Relaxed point defects in HgCd4Te5 (R3m)

Each is one defect in a periodic cell, named by the atoms that it adds and removes. Nearby atoms may have rearranged, and its site needn't be the most stable one. Unless it was free, the lattice is the bulk crystal's, which may come from another functional.

Sb in place of one Te atom (Cd28Hg7SbTe34, charge +1), loosely relaxed in r2SCAN:
70
Lattice="-9.2794 -8.0362 0 2.3198 -12.0543 0 0 -2.6787 18.9331" pbc="T T T"
Hg -4.533 -8.201 0.093
Hg -2.473 -4.059 0.075
Hg -2.923 -12.429 0.303
Hg -7.232 -11.447 0.289
Hg -0.075 -7.258 0.466
Te -6.964 -20.069 2.722
Te -4.645 -16.066 2.789
Te -4.698 -8.035 2.89
Te -2.345 -4.001 2.877
Te -6.985 -12.067 2.962
Te -2.328 -12.026 2.951
Te -0.042 -8.022 3.093
Cd -6.901 -17.446 3.786
Cd 0.067 -13.374 3.773
Cd -7.038 -9.34 3.847
Cd -4.675 -5.337 3.791
Cd -4.623 -13.46 3.86
Cd -2.423 -9.335 3.885
Cd -0.068 -5.323 3.916
Te -6.959 -17.431 6.618
Te -0.003 -13.387 6.606
Te -4.624 -5.345 6.614
Te -4.657 -13.407 6.672
Te -6.969 -9.366 6.661
Te -2.345 -9.387 6.696
Te -0.007 -5.354 6.714
Cd -4.615 -18.731 7.549
Cd -6.963 -14.776 7.591
Cd -2.307 -14.736 7.577
Cd -4.661 -10.731 7.614
Cd 0.002 -10.727 7.569
Cd -2.336 -6.703 7.604
Cd -0.013 -2.668 7.574
Te -4.576 -18.732 10.367
Te -6.946 -14.757 10.419
Te -2.306 -14.732 10.417
Te -4.626 -10.728 10.442
Te -0.005 -10.724 10.397
Te -2.315 -6.685 10.429
Te 0.01 -2.722 10.389
Cd -6.908 -20.103 11.142
Cd -6.945 -12.081 11.335
Cd 0.003 -8.05 11.319
Cd -4.617 -16.08 11.351
Cd -2.303 -12.071 11.381
Cd -4.614 -8.049 11.351
Cd -2.311 -4.013 11.37
Te -6.802 -20.16 13.944
Te -4.662 -16.124 14.201
Te -6.914 -12.069 14.179
Te -2.264 -12.101 14.233
Te 0.02 -8.051 14.161
Te -4.563 -8.025 14.189
Te -2.279 -3.986 14.223
Cd -6.987 -17.552 14.983
Cd 0.191 -13.333 15.047
Cd -2.29 -17.392 15.072
Cd -4.614 -13.446 15.055
Cd -6.869 -9.386 15.099
Cd -2.266 -9.412 15.105
Cd 0.057 -5.381 15.065
Sb -7.251 -18.264 17.715
Te 0.537 -12.717 17.825
Te -2.422 -17.476 17.937
Te -4.787 -13.504 17.942
Te -6.712 -9.451 17.924
Te -0.222 -5.267 17.922
Te -2.397 -9.365 17.973
Hg -9.145 -10.573 18.746
Hg -4.822 -18.818 18.851

Sb in place of one Te atom (Cd28Hg7SbTe34, charge +3), relaxed in r2SCAN:
70
Lattice="-9.2794 -8.0362 0 2.3198 -12.0543 0 0 -2.6787 18.9331" pbc="T T T"
Hg -2.315 -12.092 0.207
Hg -8.524 -8.483 0.238
Hg -0.011 -8.036 0.19
Sb 1.551 -11.624 2.289
Te -7.082 -12.053 2.729
Te -4.73 -16.097 2.818
Te -4.651 -7.923 2.751
Te -2.414 -3.906 2.812
Te -2.64 -12.007 3.005
Te -0.146 -7.807 2.995
Cd -7.121 -17.257 3.774
Cd -0.277 -13.317 3.782
Cd -4.705 -5.279 3.81
Cd -4.909 -13.473 3.877
Cd -6.463 -9.645 3.943
Cd -2.404 -9.289 3.852
Cd -0.124 -5.122 3.91
Te -7.004 -17.426 6.575
Te -0.015 -13.359 6.576
Te -7.01 -9.34 6.633
Te -4.637 -5.313 6.613
Te -4.709 -13.394 6.675
Te -2.387 -9.366 6.667
Te -0.028 -5.334 6.692
Cd -4.644 -18.679 7.532
Cd -7.004 -14.765 7.6
Cd -2.342 -14.693 7.567
Cd -4.697 -10.709 7.621
Cd -0.053 -10.698 7.572
Cd -2.355 -6.688 7.588
Cd -0.058 -2.664 7.592
Te -4.603 -18.735 10.356
Te -6.955 -14.755 10.411
Te -2.304 -14.724 10.398
Te -4.652 -10.704 10.43
Te 0.005 -10.733 10.395
Te -2.312 -6.711 10.404
Te 0.005 -2.663 10.412
Cd -6.912 -20.057 11.292
Cd -4.622 -16.073 11.328
Cd -6.965 -12.075 11.316
Cd -2.331 -12.049 11.326
Cd 0.004 -8.059 11.315
Cd -2.31 -4.041 11.309
Cd -4.629 -8.021 11.358
Te 0.055 -8.054 14.148
Te -6.839 -20.085 14.15
Te -4.612 -16.118 14.17
Te -6.87 -12.099 14.157
Te -2.307 -12.043 14.194
Te -4.585 -8.039 14.195
Te -2.279 -4.104 14.176
Cd 0.075 -13.422 14.503
Cd -6.941 -17.419 15.123
Cd -2.317 -17.428 15.143
Cd -4.581 -13.474 15.116
Cd -6.872 -9.448 15.069
Cd -2.247 -9.352 15.101
Cd 0.1 -5.381 15.053
Te -6.784 -9.384 17.901
Te -2.194 -9.392 17.942
Te 0.098 -5.507 17.89
Te -6.941 -17.567 17.961
Te -2.263 -17.393 17.985
Te -4.534 -13.461 17.957
Hg -6.848 -14.888 18.771
Te 0.248 -13.55 18.781
Hg -4.498 -10.769 18.827
Hg -4.556 -18.762 18.925
Hg -2.286 -6.716 18.924

Sb in place of one Te atom (Cd28Hg7SbTe34, charge +2, atomic moments summing to 0.6 μB), relaxed in r2SCAN:
70
Lattice="-9.2794 -8.0362 0 2.3198 -12.0543 0 0 -2.6787 18.9331" pbc="T T T"
Hg -2.315 -12.085 0.212
Hg -8.508 -8.484 0.227
Hg -0.01 -8.052 0.195
Sb 1.559 -11.636 2.288
Te -7.088 -12.053 2.732
Te -4.728 -16.094 2.823
Te -4.65 -7.922 2.753
Te -2.422 -3.908 2.819
Te -2.648 -12 3.01
Te -0.145 -7.802 3
Cd -7.12 -17.272 3.758
Cd -0.27 -13.308 3.763
Cd -4.706 -5.283 3.815
Cd -4.908 -13.473 3.875
Cd -6.458 -9.646 3.935
Cd -2.397 -9.289 3.852
Cd -0.131 -5.122 3.913
Te -7.004 -17.425 6.572
Te -0.017 -13.36 6.57
Te -7.01 -9.341 6.632
Te -4.643 -5.315 6.62
Te -4.708 -13.393 6.678
Te -2.383 -9.364 6.67
Te -0.029 -5.332 6.698
Cd -4.649 -18.684 7.53
Cd -6.999 -14.77 7.592
Cd -2.335 -14.692 7.56
Cd -4.693 -10.709 7.613
Cd -0.045 -10.704 7.565
Cd -2.353 -6.689 7.584
Cd -0.059 -2.662 7.586
Te -4.609 -18.734 10.36
Te -6.959 -14.755 10.409
Te -2.306 -14.723 10.397
Te -4.65 -10.702 10.428
Te 0.004 -10.733 10.393
Te -2.312 -6.708 10.405
Te 0.003 -2.659 10.411
Cd -6.913 -20.06 11.297
Cd -4.622 -16.072 11.324
Cd -6.963 -12.076 11.305
Cd -2.328 -12.05 11.322
Cd 0.006 -8.064 11.312
Cd -2.309 -4.041 11.307
Cd -4.628 -8.023 11.351
Te 0.049 -8.05 14.148
Te -6.84 -20.082 14.158
Te -4.615 -16.116 14.17
Te -6.872 -12.096 14.151
Te -2.308 -12.042 14.193
Te -4.585 -8.036 14.193
Te -2.282 -4.105 14.177
Cd 0.075 -13.425 14.505
Cd -6.943 -17.412 15.133
Cd -4.583 -13.472 15.118
Cd -6.868 -9.449 15.073
Cd -2.249 -9.353 15.11
Cd 0.105 -5.379 15.06
Cd -2.322 -17.43 15.15
Te -6.78 -9.373 17.904
Te 0.088 -5.506 17.895
Te -6.945 -17.571 17.967
Te -2.264 -17.381 17.99
Te -4.545 -13.46 17.96
Te -2.193 -9.39 17.95
Hg -6.852 -14.894 18.77
Te 0.255 -13.556 18.783
Hg -4.493 -10.773 18.818
Hg -4.55 -18.755 18.928
Hg -2.291 -6.715 18.929

Sb in place of one Te atom (Cd64Hg16SbTe79, charge -1), relaxed in r2SCAN:
160
Lattice="-18.5587 0 0 -9.2794 -16.0723 0 -9.2794 5.3574 18.9331" pbc="T T T"
Hg -16.231 -4.032 -0.001
Hg -18.557 -0.001 -0.002
Hg -13.915 -0.005 0
Te -20.898 -12.066 2.846
Te -16.222 -12.066 2.848
Te -23.184 -8.038 2.843
Te -18.556 -8.012 2.846
Te -13.926 -8.044 2.841
Te -9.278 -8.038 2.847
Te -11.602 -4.016 2.847
Te -6.958 -4.015 2.847
Te -9.283 0.014 2.84
Te -25.519 -12.056 2.85
Te -11.597 -12.058 2.851
Te -20.875 -4.011 2.851
Te -16.241 -4.014 2.853
Te -18.559 0.002 2.851
Te -13.927 0.001 2.853
Te -4.636 0.003 2.851
Cd -27.836 -13.391 3.785
Cd -23.195 -13.391 3.79
Cd -18.56 -13.367 3.771
Cd -13.925 -13.39 3.787
Cd -25.507 -9.374 3.776
Cd -20.85 -9.391 3.766
Cd -16.262 -9.39 3.769
Cd -11.606 -9.377 3.777
Cd -23.194 -5.363 3.777
Cd -18.559 -5.365 3.789
Cd -13.922 -5.369 3.775
Cd -9.28 -5.358 3.778
Cd -20.881 -1.339 3.787
Cd -16.24 -1.342 3.788
Cd -11.596 -1.333 3.776
Cd -6.967 -1.331 3.775
Te -27.836 -13.398 6.629
Te -23.206 -13.397 6.638
Te -18.559 -13.396 6.626
Te -13.912 -13.397 6.636
Te -25.517 -9.377 6.624
Te -20.879 -9.374 6.623
Te -16.237 -9.374 6.625
Te -11.597 -9.378 6.625
Te -23.195 -5.355 6.626
Te -13.921 -5.356 6.624
Te -9.279 -5.357 6.626
Te -18.559 -5.349 6.637
Te -20.874 -1.335 6.631
Te -16.245 -1.336 6.633
Te -11.602 -1.337 6.624
Te -6.958 -1.337 6.624
Cd -27.837 -10.72 7.57
Cd -23.193 -10.716 7.571
Cd -18.559 -10.716 7.565
Cd -13.923 -10.716 7.571
Cd -25.515 -6.7 7.572
Cd -20.876 -6.702 7.572
Cd -16.242 -6.702 7.571
Cd -11.602 -6.7 7.571
Cd -23.196 -2.677 7.57
Cd -18.56 -2.68 7.583
Cd -13.923 -2.679 7.569
Cd -9.28 -2.677 7.571
Cd -20.877 1.339 7.581
Cd -16.24 1.338 7.583
Cd -11.598 1.342 7.572
Cd -6.961 1.343 7.572
Te -27.84 -10.72 10.405
Te -23.202 -10.713 10.413
Te -18.56 -10.713 10.41
Te -13.917 -10.713 10.413
Te -25.521 -6.695 10.41
Te -20.882 -6.694 10.414
Te -16.239 -6.693 10.413
Te -11.6 -6.694 10.41
Te -23.194 -2.674 10.406
Te -18.561 -2.675 10.421
Te -13.927 -2.674 10.404
Te -9.28 -2.678 10.41
Te -20.877 1.34 10.419
Te -16.242 1.339 10.421
Te -11.601 1.338 10.414
Te -6.959 1.339 10.413
Cd -30.158 -12.055 11.367
Cd -25.522 -12.055 11.367
Cd -20.881 -12.055 11.36
Cd -16.239 -12.054 11.36
Cd -27.841 -8.044 11.358
Cd -23.203 -8.036 11.369
Cd -18.561 -8.035 11.36
Cd -13.919 -8.034 11.369
Cd -25.514 -4.015 11.359
Cd -20.882 -4.017 11.369
Cd -16.241 -4.016 11.367
Cd -11.608 -4.014 11.355
Cd -23.198 -0.001 11.366
Cd -18.56 0 11.371
Cd -13.922 -0.002 11.367
Cd -9.28 -0.002 11.369
Te -25.52 -12.05 14.204
Te -16.237 -12.052 14.202
Te -30.158 -12.049 14.203
Te -32.472 -8.026 14.208
Te -27.84 -8.045 14.179
Te -23.209 -8.033 14.207
Te -18.56 -8.033 14.202
Te -25.512 -4.014 14.18
Te -20.885 -4.02 14.205
Te -16.241 -4.016 14.203
Te -11.606 -4.011 14.177
Te -27.837 -0.007 14.208
Te -23.2 0 14.202
Te -18.561 0.001 14.209
Te -13.918 0.001 14.203
Te -11.6 4.018 14.201
Cd -20.887 -9.373 15.149
Cd -16.235 -9.371 15.149
Cd -27.843 -5.36 15.145
Cd -23.194 2.676 15.148
Cd -13.925 2.677 15.15
Cd -9.279 2.672 15.149
Cd -30.15 -9.371 15.172
Cd -25.535 -9.373 15.173
Cd -23.212 -5.352 15.174
Cd -18.563 -5.352 15.15
Cd -13.914 -5.345 15.173
Cd -25.514 -1.353 15.17
Cd -20.882 -1.343 15.151
Cd -16.239 -1.339 15.152
Cd -11.603 -1.35 15.174
Cd -18.561 2.681 15.151
Sb -27.842 -5.36 17.894
Te -34.797 -9.369 17.987
Te -30.181 -9.356 18.002
Te -25.509 -9.365 18.003
Te -20.88 -9.377 17.989
Te -32.476 -5.37 18.001
Te -23.204 -5.389 18
Te -18.557 -5.357 17.983
Te -30.125 -1.333 18.002
Te -25.525 -1.334 17.999
Te -20.88 -1.349 17.986
Te -16.229 -1.34 17.987
Te -27.833 2.679 17.988
Te -23.195 2.678 17.983
Te -18.561 2.687 17.985
Te -13.917 2.678 17.985
Hg -27.85 -10.687 18.909
Hg -34.785 -6.684 18.929
Hg -20.883 -6.693 18.93
Hg -30.012 -6.614 18.894
Hg -25.678 -6.626 18.893
Hg -27.817 -2.85 18.891
Hg -32.443 -2.685 18.913
Hg -23.215 -2.716 18.909
Hg -18.553 -2.681 18.924
Hg -30.16 1.328 18.93
Hg -20.874 1.329 18.924
Hg -16.243 1.337 18.925
Hg -13.932 5.353 18.93

Sb in place of one Te atom (Cd64Hg16SbTe79, atomic moments summing to 0.6 μB), relaxed in r2SCAN:
160
Lattice="-18.5587 0 0 -9.2794 -16.0723 0 -9.2794 5.3574 18.9331" pbc="T T T"
Hg -25.512 -12.059 0.005
Hg -11.601 -12.064 0.002
Hg -20.745 -11.944 0.014
Hg -18.58 -8.173 -0.001
Hg -2.328 -4.016 0.001
Hg -18.555 -0.008 0.001
Te -25.518 -12.053 2.847
Te -16.218 -12.061 2.838
Te -11.595 -12.054 2.846
Te -23.186 -8.037 2.837
Te -13.922 -8.039 2.839
Te -9.276 -8.035 2.844
Te -20.874 -4.011 2.846
Te -16.236 -4.017 2.843
Te -11.598 -4.015 2.843
Te -6.955 -4.014 2.842
Te -18.557 0 2.845
Te -13.917 0.001 2.842
Te -9.277 0.012 2.831
Te -4.634 0.001 2.842
Te -20.887 -12.059 2.861
Te -18.552 -8.016 2.856
Cd -27.838 -13.398 3.789
Cd -23.203 -13.4 3.793
Cd -18.546 -13.38 3.778
Cd -13.917 -13.399 3.788
Cd -25.508 -9.37 3.78
Cd -20.864 -9.379 3.785
Cd -16.246 -9.392 3.78
Cd -11.601 -9.374 3.781
Cd -23.195 -5.36 3.777
Cd -18.559 -5.35 3.793
Cd -13.918 -5.364 3.779
Cd -9.276 -5.355 3.778
Cd -20.881 -1.339 3.787
Cd -16.237 -1.342 3.784
Cd -11.59 -1.335 3.777
Cd -6.962 -1.335 3.776
Te -27.836 -13.397 6.627
Te -23.199 -13.395 6.631
Te -18.556 -13.393 6.624
Te -13.913 -13.394 6.629
Te -25.515 -9.377 6.621
Te -20.877 -9.374 6.629
Te -16.234 -9.375 6.626
Te -11.597 -9.377 6.622
Te -23.194 -5.356 6.619
Te -18.556 -5.35 6.634
Te -13.919 -5.357 6.62
Te -9.278 -5.356 6.619
Te -20.872 -1.335 6.626
Te -16.24 -1.336 6.623
Te -11.6 -1.336 6.619
Te -6.956 -1.337 6.619
Cd -27.836 -10.718 7.568
Cd -23.195 -10.715 7.572
Cd -18.556 -10.716 7.568
Cd -13.919 -10.716 7.572
Cd -25.515 -6.698 7.563
Cd -20.876 -6.698 7.571
Cd -16.238 -6.7 7.571
Cd -11.6 -6.699 7.564
Cd -23.195 -2.678 7.563
Cd -18.557 -2.677 7.576
Cd -13.92 -2.679 7.564
Cd -9.278 -2.677 7.563
Cd -20.878 1.338 7.577
Cd -16.238 1.337 7.577
Cd -11.594 1.34 7.571
Cd -6.958 1.34 7.57
Te -27.838 -10.721 10.403
Te -23.201 -10.713 10.413
Te -18.559 -10.712 10.411
Te -13.917 -10.712 10.412
Te -25.518 -6.696 10.402
Te -20.88 -6.694 10.412
Te -16.238 -6.693 10.411
Te -11.599 -6.695 10.402
Te -23.19 -2.671 10.4
Te -18.558 -2.673 10.416
Te -13.928 -2.67 10.399
Te -9.28 -2.676 10.403
Te -20.878 1.342 10.417
Te -16.24 1.341 10.416
Te -11.6 1.34 10.412
Te -6.959 1.341 10.412
Cd -27.839 -8.042 11.339
Cd -25.512 -4.014 11.334
Cd -11.608 -4.013 11.334
Cd -30.157 -12.052 11.362
Cd -25.52 -12.054 11.362
Cd -20.879 -12.054 11.355
Cd -16.239 -12.053 11.354
Cd -23.2 -8.035 11.359
Cd -18.559 -8.035 11.353
Cd -13.918 -8.034 11.356
Cd -20.879 -4.017 11.356
Cd -16.239 -4.016 11.356
Cd -23.199 0.001 11.359
Cd -18.559 0.002 11.363
Cd -13.92 0.001 11.361
Cd -9.28 -0.001 11.359
Te -30.156 -12.046 14.205
Te -25.518 -12.046 14.202
Te -32.472 -8.032 14.198
Te -27.835 -8.045 14.169
Te -23.205 -8.033 14.202
Te -18.559 -8.035 14.197
Te -25.506 -4.011 14.168
Te -20.881 -4.016 14.2
Te -16.239 -4.013 14.2
Te -11.609 -4.008 14.168
Te -27.839 -0.006 14.201
Te -23.199 0 14.203
Te -18.557 0.007 14.206
Te -13.917 0.004 14.201
Te -11.599 4.018 14.198
Te -6.958 4.018 14.197
Cd -20.884 -9.375 15.135
Cd -16.235 -9.374 15.132
Cd -27.839 -5.353 15.101
Cd -18.559 -5.355 15.133
Cd -13.913 -5.351 15.142
Cd -25.518 -1.35 15.15
Cd -20.877 -1.338 15.139
Cd -16.236 -1.335 15.141
Cd -23.194 2.68 15.136
Cd -18.556 2.686 15.143
Cd -13.923 2.681 15.141
Cd -9.279 2.673 15.136
Cd -30.147 -9.367 15.155
Cd -25.528 -9.371 15.164
Cd -23.207 -5.354 15.151
Cd -11.602 -1.346 15.157
Sb -27.837 -5.312 17.869
Te -34.786 -9.373 17.976
Te -20.875 -9.379 17.979
Te -30.15 -9.323 17.993
Te -25.496 -9.343 17.996
Te -32.455 -5.36 17.986
Te -23.218 -5.378 17.993
Te -18.554 -5.352 17.977
Te -25.532 -1.354 17.992
Te -30.138 -1.32 17.992
Te -20.876 -1.338 17.979
Te -16.231 -1.334 17.98
Te -27.832 2.676 17.979
Te -23.188 2.684 17.977
Te -18.555 2.694 17.98
Te -13.917 2.686 17.977
Hg -32.453 -10.707 18.929
Hg -27.828 -10.683 18.908
Hg -25.686 -6.609 18.906
Hg -32.452 -2.678 18.916
Hg -23.204 -2.7 18.918
Hg -18.55 -2.673 18.93
Hg -25.512 1.323 18.929
Hg -20.867 1.34 18.929
Hg -16.238 1.343 18.927
Hg -13.936 5.357 18.928

Na in place of one Cd atom (Cd27Hg7NaTe35, charge +1), loosely relaxed in r2SCAN:
70
Lattice="-9.2794 -8.0362 0 2.3198 -12.0543 0 0 -2.6787 18.9331" pbc="T T T"
Hg -2.364 -4.175 0.045
Hg -0.029 -0.092 0.021
Hg -6.966 -11.543 0.112
Hg -4.351 -8.289 0.095
Hg -2.469 -12.467 0.199
Te -4.689 -16.062 2.757
Te -6.981 -12.082 2.849
Te 0.04 -8.036 2.782
Te -6.943 -20.118 2.879
Te -4.616 -8.076 2.901
Te -2.347 -4.011 2.855
Te -2.348 -12.078 2.96
Cd -4.688 -5.357 3.712
Cd -6.95 -17.436 3.791
Cd -4.662 -13.434 3.81
Cd 0.022 -13.4 3.811
Cd -6.948 -9.402 3.849
Cd -2.259 -9.362 3.792
Cd -0.044 -5.382 3.759
Te -4.657 -5.31 6.549
Te -6.959 -17.396 6.629
Te -4.673 -13.385 6.634
Te 0.038 -13.361 6.641
Te -2.318 -9.353 6.623
Te 0.002 -5.372 6.6
Te -6.952 -9.356 6.68
Cd -2.304 -14.695 7.489
Cd -2.355 -6.662 7.516
Cd -4.607 -18.705 7.56
Cd -6.966 -14.737 7.598
Cd -4.619 -10.714 7.567
Cd -0.01 -10.682 7.574
Cd 0.013 -2.718 7.559
Te -2.288 -14.637 10.313
Te -2.406 -6.6 10.346
Te -4.589 -18.63 10.424
Te -6.972 -14.666 10.429
Te -4.593 -10.672 10.407
Te -0.035 -10.573 10.434
Te 0.005 -2.669 10.43
Cd -6.951 -20.014 10.753
Cd -4.586 -15.913 11.345
Cd -0.077 -7.857 11.345
Cd -6.895 -11.996 11.354
Cd -2.288 -12.038 11.384
Cd -4.632 -8.029 11.385
Cd -2.376 -3.958 11.362
Te -4.368 -15.869 14.112
Te -0.276 -7.862 14.116
Te 0.085 -15.876 14.186
Te -6.959 -11.948 14.189
Te -2.27 -11.904 14.207
Te -4.79 -7.947 14.212
Na -6.954 -16.927 14.563
Cd -4.591 -13.268 15.039
Te -7.001 -19.815 15.117
Cd -2.185 -17.315 15.089
Cd -2.463 -9.254 15.132
Cd 0.022 -5.282 15.069
Cd -0.143 -13.341 15.378
Cd -6.938 -9.379 15.362
Te -6.958 -18.134 17.377
Te -2.374 -17.633 17.92
Te -4.551 -13.574 17.91
Te -0.09 -5.451 17.922
Te -2.226 -9.475 17.959
Te -6.818 -9.711 18.145
Te -0.178 -13.679 18.166
Hg -4.657 -19.074 18.878
Hg 0.03 -10.979 18.897

Na in place of one Cd atom (Cd63Hg16NaTe80, charge -1), relaxed in r2SCAN:
160
Lattice="-18.5587 0 0 -9.2794 -16.0723 0 -9.2794 5.3574 18.9331" pbc="T T T"
Hg -18.56 -16.066 0.01
Hg -23.192 -8.043 0.009
Hg -13.927 -8.045 0.008
Hg -18.559 -0.004 0.004
Te -25.522 -12.051 2.838
Te -11.597 -12.053 2.839
Te -20.874 -12.047 2.818
Te -16.247 -12.05 2.819
Te -18.558 -8.04 2.819
Te -9.281 -8.036 2.849
Te -20.882 -4.012 2.839
Te -16.238 -4.013 2.839
Te -11.602 -4.016 2.848
Te -6.96 -4.015 2.848
Te -18.56 0.002 2.846
Te -13.922 0 2.839
Te -4.642 -0.001 2.837
Te -23.193 -8.035 2.856
Te -13.925 -8.039 2.855
Te -9.282 0.01 2.857
Cd -27.839 -13.393 3.801
Cd -23.192 -13.387 3.758
Cd -18.562 -13.383 3.776
Cd -13.93 -13.388 3.76
Cd -25.519 -9.375 3.786
Cd -20.873 -9.377 3.774
Cd -16.247 -9.38 3.776
Cd -11.602 -9.378 3.787
Cd -23.199 -5.355 3.787
Cd -18.561 -5.365 3.76
Cd -13.924 -5.358 3.785
Cd -9.282 -5.357 3.783
Cd -20.882 -1.337 3.799
Cd -16.242 -1.338 3.801
Cd -11.604 -1.337 3.786
Cd -6.962 -1.336 3.785
Te -27.833 -13.407 6.63
Te -23.173 -13.376 6.588
Te -18.564 -13.387 6.615
Te -13.943 -13.38 6.59
Te -25.517 -9.376 6.627
Te -20.868 -9.371 6.613
Te -16.241 -9.382 6.614
Te -11.591 -9.382 6.628
Te -18.559 -5.383 6.589
Te -13.922 -5.357 6.626
Te -9.28 -5.357 6.626
Te -23.199 -5.345 6.628
Te -20.868 -1.329 6.627
Te -16.253 -1.332 6.63
Te -11.611 -1.342 6.627
Te -6.96 -1.337 6.626
Cd -27.833 -10.736 7.585
Cd -23.189 -10.712 7.562
Cd -18.559 -10.715 7.569
Cd -13.921 -10.717 7.568
Cd -25.515 -6.697 7.571
Cd -20.879 -6.696 7.565
Cd -16.245 -6.705 7.563
Cd -11.604 -6.703 7.57
Cd -23.185 -2.662 7.583
Cd -18.563 -2.719 7.588
Cd -13.942 -2.675 7.585
Cd -9.285 -2.675 7.571
Cd -11.601 1.34 7.567
Cd -6.966 1.346 7.564
Cd -20.913 1.362 7.585
Cd -16.199 1.359 7.586
Te -27.823 -10.724 10.421
Te -23.17 -10.692 10.399
Te -18.559 -10.715 10.407
Te -13.927 -10.699 10.403
Te -25.521 -6.692 10.411
Te -20.888 -6.714 10.401
Te -16.233 -6.731 10.4
Te -11.596 -6.698 10.409
Te -18.565 -2.764 10.376
Te -23.199 -2.663 10.419
Te -13.935 -2.687 10.42
Te -9.286 -2.683 10.41
Te -11.575 1.338 10.403
Te -6.988 1.35 10.402
Te -20.953 1.388 10.373
Te -16.154 1.379 10.374
Cd -30.173 -12.066 11.326
Cd -25.47 -12.073 11.323
Cd -20.875 -12.062 11.348
Cd -16.236 -12.049 11.348
Cd -27.837 -8.052 11.344
Cd -18.567 -8.038 11.349
Cd -16.283 -4.052 11.326
Cd -25.511 -4.008 11.344
Cd -20.865 -4.03 11.322
Cd -11.617 -4.016 11.345
Cd -23.204 0.047 11.326
Cd -13.915 0.015 11.325
Cd -23.201 -8.033 11.354
Cd -13.916 -8.04 11.354
Na -18.557 0.003 11.376
Cd -9.28 -0.005 11.355
Te -30.145 -12.055 14.184
Te -16.233 -12.054 14.191
Te -27.835 -8.039 14.189
Te -23.199 -8.035 14.197
Te -18.559 -8.031 14.192
Te -13.916 -8.034 14.197
Te -25.514 -4.015 14.189
Te -20.881 -4.007 14.181
Te -16.238 -4.009 14.183
Te -11.6 -4.02 14.189
Te -23.191 -0.004 14.183
Te -13.925 -0.012 14.183
Te -9.278 -0.002 14.198
Te -16.244 4.012 14.181
Te -11.602 4.013 14.192
Te -18.558 0.002 14.319
Cd -30.157 -9.388 15.126
Cd -25.518 -9.395 15.124
Cd -20.878 -9.38 15.131
Cd -16.241 -9.375 15.132
Cd -27.837 -5.359 15.118
Cd -23.186 -5.35 15.126
Cd -13.934 -5.35 15.125
Cd -18.562 -5.339 15.118
Cd -25.505 -1.332 15.126
Cd -11.612 -1.337 15.126
Cd -23.182 2.672 15.119
Cd -13.935 2.663 15.117
Cd -9.278 2.679 15.131
Cd -20.861 -1.329 15.16
Cd -16.259 -1.331 15.164
Cd -18.558 2.659 15.164
Te -34.797 -9.375 17.973
Te -30.156 -9.376 17.97
Te -25.518 -9.378 17.967
Te -20.877 -9.377 17.972
Te -32.479 -5.356 17.968
Te -27.836 -5.357 17.955
Te -23.197 -5.358 17.969
Te -18.56 -5.354 17.964
Te -16.224 -1.35 18.008
Te -30.158 -1.339 17.969
Te -25.515 -1.339 17.969
Te -20.894 -1.348 18.004
Te -27.836 2.678 17.973
Te -23.193 2.678 17.965
Te -18.558 2.698 18.008
Te -13.922 2.675 17.963
Hg -30.159 -6.698 18.907
Hg -25.52 -6.701 18.907
Hg -20.877 -6.698 18.926
Hg -16.245 -6.695 18.925
Hg -27.838 -2.682 18.908
Hg -18.562 -2.679 18.929
Hg -25.513 1.337 18.926
Hg -20.876 1.333 18.929
Hg -16.244 1.334 18.929
Hg -11.605 1.337 18.926
Hg -23.197 5.35 18.926
Hg -13.923 5.347 18.924

One interstitial H atom (Cd28HHg7Te35, charge +1), loosely relaxed in r2SCAN:
71
Lattice="-9.2794 -8.0362 0 2.3198 -12.0543 0 0 -2.6787 18.9331" pbc="T T T"
Hg 2.292 -12.008 0.026
Hg -4.616 -8.04 0.011
Hg -4.442 -16.187 0.076
Hg -2.278 -12.116 0.068
Hg -0.187 -8.115 0.092
Hg -2.317 -4.042 0.062
Hg -6.955 -11.357 0.229
Te -4.65 -8.029 2.844
Te -6.957 -20.094 2.851
Te -4.649 -16.065 2.869
Te -6.96 -12.039 2.917
Te -2.306 -12.026 2.873
Te 0.002 -8.025 2.881
Te -2.344 -4.001 2.871
Cd -6.958 -17.434 3.802
Cd -4.595 -13.39 3.797
Cd 0.007 -13.382 3.812
Cd -6.955 -9.344 3.849
Cd -2.332 -9.346 3.813
Cd -4.651 -5.366 3.81
Cd -0.041 -5.347 3.798
Te -6.959 -17.411 6.629
Te -4.643 -13.393 6.625
Te -0.001 -13.391 6.636
Te -2.32 -9.373 6.638
Te -4.64 -5.355 6.635
Te -0.001 -5.36 6.625
Te -6.961 -9.369 6.663
Cd -4.636 -18.743 7.586
Cd -6.958 -14.737 7.569
Cd -2.32 -14.734 7.571
Cd -4.632 -10.721 7.575
Cd 0.005 -10.717 7.573
Cd -2.319 -6.699 7.575
Cd -0.004 -2.688 7.57
Te -4.642 -18.744 10.417
Te -6.96 -14.729 10.404
Te -2.317 -14.726 10.406
Te -4.637 -10.712 10.409
Te -0.001 -10.71 10.409
Te -2.324 -6.692 10.409
Te -0.004 -2.689 10.402
Cd -6.96 -20.104 11.311
Cd -4.634 -16.064 11.33
Cd -6.955 -12.054 11.327
Cd -2.316 -12.053 11.338
Cd -4.64 -8.037 11.337
Cd -0.001 -8.033 11.33
Cd -2.321 -4.021 11.345
Te -6.961 -20.125 14.158
Te -4.627 -16.07 14.181
Te -2.322 -12.06 14.186
Te -6.954 -12.039 14.175
Te -4.634 -8.04 14.184
Te -0.008 -8.03 14.181
Te -2.319 -4.023 14.191
Cd -6.956 -17.43 14.982
Cd -2.311 -17.426 15.106
Cd -4.653 -13.393 15.087
Cd -0.005 -13.402 15.107
Cd -6.946 -9.368 15.115
Cd -2.317 -9.389 15.101
Cd 0.023 -5.35 15.079
Te -6.956 -17.818 17.854
Te -4.554 -13.389 17.945
Te -0.063 -5.311 17.942
Te -2.285 -17.417 17.954
Te -0.028 -13.405 17.957
Te -6.957 -9.422 17.962
Te -2.34 -9.35 17.95
H -6.905 -16.204 18.355
